Relaxed structures from a DFT study of HfCl4 adsorbed on bare Ag(111)

They can include metastable forms and reference structures, such as a clean host or a free molecule. Learned potentials proposed many of the starting structures, and made any amorphous part.

The free adsorbate (4 Cl and 1 Hf atoms), relaxed in r2SCAN+rVV10:
5
pbc="F F F"
Hf 0 0 0
Cl -1.554 -0.98 -1.384
Cl 2.077 -0.096 -0.985
Cl -0.576 2.197 0.362
Cl 0.053 -1.121 2.008

A slab (64 Ag, 4 Cl and 1 Hf atoms), relaxed in r2SCAN+rVV10 with the first 32 atoms held:
69
Lattice="11.5303 0 0 -5.7651 9.9855 0 0 0 28" pbc="T T F"
Ag 0 1.664 5
Ag 2.883 1.664 5
Ag 5.765 1.664 5
Ag 8.648 1.664 5
Ag -1.441 4.161 5
Ag 1.441 4.161 5
Ag 4.324 4.161 5
Ag 7.206 4.161 5
Ag -2.883 6.657 5
Ag 0 6.657 5
Ag 2.883 6.657 5
Ag 5.765 6.657 5
Ag -4.324 9.153 5
Ag -1.441 9.153 5
Ag 1.441 9.153 5
Ag 4.324 9.153 5
Ag 1.441 0.832 7.354
Ag 4.324 0.832 7.354
Ag 7.206 0.832 7.354
Ag 10.089 0.832 7.354
Ag 0 3.329 7.354
Ag 2.883 3.329 7.354
Ag 5.765 3.329 7.354
Ag 8.648 3.329 7.354
Ag -1.441 5.825 7.354
Ag 1.441 5.825 7.354
Ag 4.324 5.825 7.354
Ag 7.206 5.825 7.354
Ag -2.883 8.321 7.354
Ag 0 8.321 7.354
Ag 2.883 8.321 7.354
Ag 5.765 8.321 7.354
Ag 2.86 0.013 9.696
Ag 5.74 0.008 9.702
Ag 8.618 0.013 9.702
Ag 11.506 0.01 9.678
Ag 1.415 2.516 9.698
Ag 4.3 2.513 9.681
Ag 7.184 2.51 9.685
Ag 10.067 2.516 9.695
Ag -0.027 4.986 9.662
Ag 2.85 5.012 9.712
Ag 5.743 5.008 9.688
Ag 8.628 5.01 9.704
Ag -1.48 7.513 9.654
Ag 1.431 7.512 9.678
Ag 4.295 7.498 9.706
Ag 7.181 7.498 9.697
Ag -0.061 6.677 11.899
Ag -0.033 1.658 12.012
Ag 2.863 1.674 12.017
Ag 5.741 1.702 12.01
Ag 8.623 1.688 12.024
Ag -1.488 4.169 12.049
Ag 1.429 4.168 12.038
Ag 4.309 4.176 12.03
Ag 7.177 4.182 12.04
Ag 5.745 6.67 12.031
Ag -4.355 9.166 12.039
Ag -1.493 9.163 12.045
Ag 1.435 9.18 12.036
Ag 4.313 9.169 12.031
Ag -2.903 6.673 12.061
Ag 2.85 6.676 12.08
Cl 0.319 4.262 14.557
Hf 0.393 6.718 14.625
Cl 0.395 9.172 14.566
Cl 2.684 6.679 15.159
Cl -1.427 6.74 16.074

A slab (64 Ag, 4 Cl and 1 Hf atoms), relaxed in r2SCAN+rVV10 with the first 32 atoms held:
69
Lattice="11.5303 0 0 -5.7651 9.9855 0 0 0 28" pbc="T T F"
Ag 0 1.664 5
Ag 2.883 1.664 5
Ag 5.765 1.664 5
Ag 8.648 1.664 5
Ag -1.441 4.161 5
Ag 1.441 4.161 5
Ag 4.324 4.161 5
Ag 7.206 4.161 5
Ag -2.883 6.657 5
Ag 0 6.657 5
Ag 2.883 6.657 5
Ag 5.765 6.657 5
Ag -4.324 9.153 5
Ag -1.441 9.153 5
Ag 1.441 9.153 5
Ag 4.324 9.153 5
Ag 1.441 0.832 7.354
Ag 4.324 0.832 7.354
Ag 7.206 0.832 7.354
Ag 10.089 0.832 7.354
Ag 0 3.329 7.354
Ag 2.883 3.329 7.354
Ag 5.765 3.329 7.354
Ag 8.648 3.329 7.354
Ag -1.441 5.825 7.354
Ag 1.441 5.825 7.354
Ag 4.324 5.825 7.354
Ag 7.206 5.825 7.354
Ag -2.883 8.321 7.354
Ag 0 8.321 7.354
Ag 2.883 8.321 7.354
Ag 5.765 8.321 7.354
Ag 2.854 0.006 9.685
Ag 5.741 0.013 9.69
Ag 8.625 0.015 9.689
Ag 11.508 0.017 9.702
Ag 1.417 2.51 9.671
Ag 4.303 2.517 9.686
Ag 7.181 2.511 9.688
Ag 10.067 2.505 9.699
Ag -0.019 5.007 9.701
Ag 2.856 5.003 9.702
Ag 5.736 5.003 9.693
Ag 8.629 5.003 9.689
Ag -1.467 7.503 9.689
Ag 1.417 7.501 9.689
Ag 4.305 7.5 9.684
Ag 7.182 7.508 9.693
Ag -0.022 1.716 12.039
Ag 2.852 1.68 11.995
Ag 5.739 1.672 12.035
Ag 8.616 1.68 12.021
Ag 1.385 4.153 12.042
Ag 4.332 4.171 12.038
Ag 7.19 4.173 12.032
Ag -2.902 6.664 12.032
Ag -0.03 6.676 12.022
Ag 2.853 6.692 12.009
Ag 5.739 6.671 12.017
Ag -4.329 9.14 12.038
Ag -1.461 9.171 12.036
Ag 1.407 9.172 12.041
Ag 4.277 9.16 12.009
Ag -1.48 4.182 12.065
Cl 0.423 0.227 14.499
Cl 2.881 4.455 14.505
Hf 1.681 2.325 14.69
Cl 3.397 1.323 15.878
Cl -0.026 3.315 15.91

A slab (64 Ag, 4 Cl and 1 Hf atoms), relaxed in r2SCAN+rVV10 with the first 32 atoms held:
69
Lattice="11.5303 0 0 -5.7651 9.9855 0 0 0 28" pbc="T T F"
Ag 0 1.664 5
Ag 2.883 1.664 5
Ag 5.765 1.664 5
Ag 8.648 1.664 5
Ag -1.441 4.161 5
Ag 1.441 4.161 5
Ag 4.324 4.161 5
Ag 7.206 4.161 5
Ag -2.883 6.657 5
Ag 0 6.657 5
Ag 2.883 6.657 5
Ag 5.765 6.657 5
Ag -4.324 9.153 5
Ag -1.441 9.153 5
Ag 1.441 9.153 5
Ag 4.324 9.153 5
Ag 1.441 0.832 7.354
Ag 4.324 0.832 7.354
Ag 7.206 0.832 7.354
Ag 10.089 0.832 7.354
Ag 0 3.329 7.354
Ag 2.883 3.329 7.354
Ag 5.765 3.329 7.354
Ag 8.648 3.329 7.354
Ag -1.441 5.825 7.354
Ag 1.441 5.825 7.354
Ag 4.324 5.825 7.354
Ag 7.206 5.825 7.354
Ag -2.883 8.321 7.354
Ag 0 8.321 7.354
Ag 2.883 8.321 7.354
Ag 5.765 8.321 7.354
Ag 2.854 0.011 9.682
Ag 5.745 0.013 9.687
Ag 8.625 0.016 9.685
Ag 11.501 0.023 9.694
Ag 1.411 2.515 9.698
Ag 4.302 2.513 9.69
Ag 7.185 2.511 9.69
Ag 10.064 2.504 9.686
Ag -0.024 5.008 9.67
Ag 2.857 5.005 9.697
Ag 5.742 5.008 9.689
Ag 8.623 5.01 9.685
Ag -1.462 7.496 9.698
Ag 1.414 7.507 9.699
Ag 4.293 7.502 9.69
Ag 7.185 7.498 9.694
Ag -0.051 1.654 12.041
Ag 2.871 1.676 12.005
Ag 5.743 1.685 12.037
Ag 8.613 1.68 12.042
Ag -1.471 4.178 12
Ag 1.406 4.216 12.035
Ag 4.3 4.178 12.023
Ag 7.181 4.17 12.031
Ag -2.943 6.666 12.037
Ag 0.002 6.656 12.04
Ag 5.725 6.672 12.033
Ag -4.358 9.167 12.011
Ag -1.46 9.188 12.001
Ag 1.418 9.178 12.025
Ag 4.283 9.164 12.034
Ag 2.864 6.677 12.062
Cl 0.91 2.678 14.511
Cl -1.442 6.972 14.502
Hf -0.293 4.809 14.683
Cl 1.47 5.779 15.841
Cl -2.009 3.873 15.925

A slab (64 Ag, 4 Cl and 1 Hf atoms), relaxed in rev-vdW-DF2 with the first 32 atoms held:
69
Lattice="11.6167 0 0 -5.8084 10.0604 0 0 0 28.21" pbc="T T F"
Ag 0 1.676 5.037
Ag 2.905 1.676 5.037
Ag 5.808 1.676 5.037
Ag 8.713 1.676 5.037
Ag -1.452 4.192 5.037
Ag 1.452 4.192 5.037
Ag 4.356 4.192 5.037
Ag 7.26 4.192 5.037
Ag -2.905 6.707 5.037
Ag 0 6.707 5.037
Ag 2.905 6.707 5.037
Ag 5.808 6.707 5.037
Ag -4.356 9.222 5.037
Ag -1.452 9.222 5.037
Ag 1.452 9.222 5.037
Ag 4.356 9.222 5.037
Ag 1.452 0.838 7.409
Ag 4.356 0.838 7.409
Ag 7.26 0.838 7.409
Ag 10.165 0.838 7.409
Ag 0 3.354 7.409
Ag 2.905 3.354 7.409
Ag 5.808 3.354 7.409
Ag 8.713 3.354 7.409
Ag -1.452 5.869 7.409
Ag 1.452 5.869 7.409
Ag 4.356 5.869 7.409
Ag 7.26 5.869 7.409
Ag -2.905 8.383 7.409
Ag 0 8.383 7.409
Ag 2.905 8.383 7.409
Ag 5.808 8.383 7.409
Ag -1.48 7.561 9.743
Ag 2.881 0.012 9.762
Ag 5.785 0.009 9.771
Ag 8.683 0.011 9.773
Ag 11.594 0.01 9.75
Ag 1.426 2.538 9.77
Ag 4.331 2.531 9.752
Ag 7.24 2.53 9.757
Ag 10.144 2.533 9.761
Ag -0.027 5.035 9.75
Ag 2.873 5.047 9.777
Ag 5.786 5.045 9.76
Ag 8.691 5.048 9.769
Ag 1.435 7.564 9.758
Ag 4.329 7.556 9.772
Ag 7.237 7.556 9.766
Ag -0.032 1.675 12.101
Ag 2.886 1.685 12.109
Ag 5.784 1.711 12.097
Ag 8.689 1.7 12.114
Ag -1.499 4.2 12.122
Ag 1.441 4.201 12.126
Ag 4.342 4.207 12.119
Ag 7.232 4.213 12.132
Ag -2.923 6.722 12.142
Ag -0.046 6.735 12.069
Ag 5.789 6.72 12.121
Ag -4.385 9.235 12.13
Ag -1.503 9.232 12.124
Ag 1.445 9.242 12.123
Ag 4.348 9.237 12.12
Ag 2.874 6.725 12.154
Cl 0.436 4.382 14.681
Cl 0.606 9.268 14.712
Hf 0.642 6.824 14.849
Cl 2.903 6.735 15.432
Cl -0.977 6.863 16.52

A slab (64 Ag, 4 Cl and 1 Hf atoms), relaxed in vdW-DF2 with the first 32 atoms held:
69
Lattice="12.2405 0 0 -6.1203 10.6006 0 0 0 29.7248" pbc="T T F"
Ag 0 1.767 5.308
Ag 3.061 1.767 5.308
Ag 6.12 1.767 5.308
Ag 9.181 1.767 5.308
Ag -1.53 4.417 5.308
Ag 1.53 4.417 5.308
Ag 4.59 4.417 5.308
Ag 7.65 4.417 5.308
Ag -3.061 7.067 5.308
Ag 0 7.067 5.308
Ag 3.061 7.067 5.308
Ag 6.12 7.067 5.308
Ag -4.59 9.717 5.308
Ag -1.53 9.717 5.308
Ag 1.53 9.717 5.308
Ag 4.59 9.717 5.308
Ag 1.53 0.883 7.807
Ag 4.59 0.883 7.807
Ag 7.65 0.883 7.807
Ag 10.71 0.883 7.807
Ag 0 3.534 7.807
Ag 3.061 3.534 7.807
Ag 6.12 3.534 7.807
Ag 9.181 3.534 7.807
Ag -1.53 6.184 7.807
Ag 1.53 6.184 7.807
Ag 4.59 6.184 7.807
Ag 7.65 6.184 7.807
Ag -3.061 8.834 7.807
Ag 0 8.834 7.807
Ag 3.061 8.834 7.807
Ag 6.12 8.834 7.807
Ag 3.049 0.006 10.29
Ag 6.112 0.007 10.292
Ag 9.173 0.007 10.291
Ag 12.23 0.004 10.291
Ag 1.521 2.652 10.287
Ag 4.582 2.654 10.291
Ag 7.641 2.656 10.294
Ag 10.7 2.654 10.292
Ag -0.013 5.306 10.286
Ag 3.055 5.307 10.286
Ag 6.112 5.306 10.293
Ag 9.168 5.306 10.29
Ag -1.542 7.958 10.291
Ag 1.521 7.959 10.289
Ag 4.583 7.958 10.292
Ag 7.641 7.957 10.291
Ag -0.007 1.766 12.796
Ag 3.052 1.773 12.805
Ag 6.114 1.771 12.807
Ag 9.174 1.772 12.806
Ag -1.543 4.422 12.794
Ag 1.523 4.421 12.774
Ag 4.587 4.416 12.797
Ag 7.644 4.422 12.809
Ag -3.069 7.072 12.803
Ag -0.007 7.071 12.784
Ag 3.056 7.074 12.789
Ag 6.115 7.071 12.803
Ag -4.596 9.721 12.806
Ag -1.539 9.727 12.795
Ag 1.525 9.726 12.799
Ag 4.583 9.721 12.808
Cl -0.12 7.635 16.336
Cl 0.039 3.79 16.379
Cl 3.291 5.862 16.387
Hf 1.065 5.767 17.134
Cl 1.043 5.788 19.478

The free adsorbate (4 Cl and 1 Hf atoms), relaxed in rev-vdW-DF2:
5
pbc="F F F"
Hf 0 0 0
Cl -1.559 -0.985 -1.391
Cl 2.084 -0.096 -0.99
Cl -0.578 2.206 0.365
Cl 0.052 -1.125 2.017

The free adsorbate (4 Cl and 1 Hf atoms), relaxed in vdW-DF2:
5
pbc="F F F"
Hf 0 0 0
Cl -1.583 -1 -1.412
Cl 2.117 -0.098 -1.005
Cl -0.587 2.242 0.369
Cl 0.054 -1.143 2.048
